Relaxed structures: Mo0.75W0.25S2 on MgAl2S4

In the stack, the two sheets are strained by up to about 3% to share a cell.

The stack (Al26Mg13Mo12S84W4), relaxed in r2SCAN+rVV10:
139
Lattice="12.9829 0 0 -6.4915 11.2436 0 0 0 29.4851" pbc="T T F"
S 0 0 6.953
S 9.486 0.866 6.95
S 5.99 1.729 6.953
S 2.498 2.596 6.95
S -1 3.461 6.951
S 8.491 4.324 6.953
S 4.993 5.192 6.953
S 1.498 6.054 6.953
S -1.998 6.92 6.954
S 7.491 7.783 6.95
S 3.994 8.647 6.951
S 0.5 9.514 6.953
S -2.994 10.379 6.951
Al 7.49 0.289 7.944
Al 3.994 1.154 7.947
Al 0.499 2.019 7.946
Al 9.987 2.882 7.948
Al 6.492 3.749 7.945
Al 2.997 4.613 7.944
Al -0.499 5.478 7.946
Al 8.988 6.343 7.945
Al 5.494 7.208 7.948
Al 1.997 8.073 7.947
Al -1.498 8.938 7.947
Al -4.992 9.802 7.946
Al 4.494 10.666 7.944
S 7.485 0.284 10.092
S 3.993 1.155 10.096
S 0.505 2.016 10.095
S 9.989 2.879 10.097
S 6.491 3.748 10.092
S 2.993 4.619 10.093
S -0.488 5.47 10.095
S 8.994 6.341 10.093
S 5.493 7.21 10.096
S 1.999 8.087 10.095
S -1.51 8.932 10.095
S -4.997 9.797 10.095
S 4.492 10.671 10.093
Mg 9.474 0.857 11.5
Mg 5.992 1.726 11.498
Mg 2.504 2.607 11.501
Mg -0.995 3.454 11.504
Mg 8.493 4.325 11.497
Mg 4.989 5.192 11.497
Mg 1.503 6.072 11.498
Mg -1.985 6.907 11.499
Mg 7.494 7.772 11.504
Mg 4 8.657 11.505
Mg 0.482 9.511 11.499
Mg -3.002 10.383 11.501
Mg 6.491 11.241 11.498
S 1.996 0.582 12.898
S 11.481 1.438 12.899
S 7.988 2.305 12.894
S 4.495 3.171 12.894
S 1.001 4.046 12.901
S -2.493 4.897 12.897
S 6.99 5.761 12.89
S 3.496 6.639 12.894
S 0 7.498 12.902
S -3.489 8.357 12.896
S 5.997 9.225 12.896
S 2.488 10.088 12.9
S -1.003 10.954 12.898
Al 1.996 0.578 15.045
Al 11.486 1.437 15.046
Al 7.987 2.297 15.04
Al 4.486 3.171 15.04
Al 0.994 4.044 15.048
Al -2.49 4.897 15.043
Al 6.993 5.767 15.035
Al 3.49 6.642 15.04
Al 0.001 7.498 15.048
Al -3.482 8.36 15.042
Al 5.999 9.233 15.042
Al 2.491 10.089 15.047
Al -1.002 10.95 15.045
S 0.004 0.001 16.044
S 9.484 0.859 16.036
S 5.982 1.727 16.023
S 2.489 2.601 16.034
S -0.999 3.453 16.04
S 8.488 4.315 16.013
S 4.988 5.199 16.009
S 1.498 6.065 16.039
S -1.989 6.911 16.037
S 7.503 7.785 16.015
S 4.001 8.659 16.027
S 0.494 9.513 16.044
S -2.996 10.379 16.039
S 0.307 2.045 19.383
S 3.571 2.041 19.394
S 6.811 2.054 19.405
S 10.052 2.058 19.391
S 1.941 4.845 19.392
S 5.185 4.843 19.418
S -1.316 4.857 19.391
S 8.423 4.868 19.413
S -2.953 7.674 19.395
S 0.312 7.665 19.383
S 3.549 7.653 19.398
S 6.791 7.661 19.41
S -4.566 10.468 19.387
S -1.308 10.48 19.384
S 1.936 10.472 19.384
S 5.173 10.473 19.386
Mo 0.301 0.166 20.921
Mo 3.562 0.162 20.922
Mo 6.8 0.166 20.925
Mo 10.053 0.169 20.921
W -1.31 2.984 20.923
Mo 1.936 2.982 20.924
W 5.184 2.975 20.939
Mo 8.43 2.993 20.938
Mo -2.94 5.795 20.935
Mo 0.318 5.787 20.922
Mo 3.549 5.782 20.938
Mo 6.806 5.788 20.949
W -4.566 8.604 20.931
Mo -1.314 8.611 20.92
W 1.93 8.601 20.921
Mo 5.17 8.609 20.932
S 0.306 2.044 22.456
S 3.558 2.037 22.462
S 6.803 2.041 22.47
S 10.059 2.046 22.46
S -1.307 4.85 22.462
S 1.928 4.849 22.463
S 5.176 4.843 22.479
S 8.431 4.858 22.477
S -2.94 7.677 22.464
S 0.312 7.668 22.453
S 3.543 7.669 22.466
S 6.801 7.674 22.472
S -4.562 10.474 22.46
S -1.312 10.475 22.457
S 1.935 10.469 22.457
S 5.175 10.481 22.459
